Relaxed crystal structures

KOH·2H2O (Pmc21), relaxed in r2SCAN+rVV10:
{"group": "Pmc2_1", "cell": {"a": 4.417, "b": 5.527, "c": 6.866}, "sites": [["K", "2a", 0, 0.107, 0], ["O", "2a", 0, 0.3424, 0.3422], ["O", "2b", 0.5, 0.127, 0.6855], ["H", "2b", 0.5, 0.2347, 0.8037], ["H", "2b", 0.5, 0.2521, 0.5839], ["H", "4c", 0.1799, 0.425, 0.3981], ["O", "2b", 0.5, 0.4385, 0.9721], ["H", "2b", 0.5, 0.3896, 1.107]]}

KF·2H2O (P4mm), relaxed in r2SCAN+rVV10:
{"group": "P4mm", "cell": {"a": 4.5, "c": 3.837}, "sites": [["K", "1b", 0.5, 0.5, 0.56], ["O", "2c", 0.5, 0, -0.0274], ["F", "1a", 0, 0, 0.3326], ["H", "4e", 0.3222, 0, 0.121]]}

KOH·2H2O (P4/nmm), relaxed in r2SCAN+rVV10:
{"group": "P4/nmm", "origin": 1, "cell": {"a": 4.78, "c": 6.78}, "sites": [["K", "2c", 0.5, 0, 0.0185], ["O", "4f", 0, 0, 0.2307], ["O", "2c", 0, 0.5, 0.3957], ["H", "2c", 0, 0.5, 0.5376], ["H", "8i", 0, 0.1689, 0.3177]]}

KOH·2H2O (Amm2), relaxed in r2SCAN+rVV10:
{"group": "Amm2", "cell": {"a": 4.768, "b": 4.775, "c": 8.532}, "sites": [["K", "2b", 0.5, 0, 0.33], ["O", "2b", 0.5, 0, -0.0313], ["O", "2a", 0, 0, 0.4793], ["O", "2a", 0, 0, 0.125], ["H", "2a", 0, 0, 0.2382], ["H", "4c", 0.3282, 0, 0.0342], ["H", "4d", 0, 0.3304, 0.0468]]}
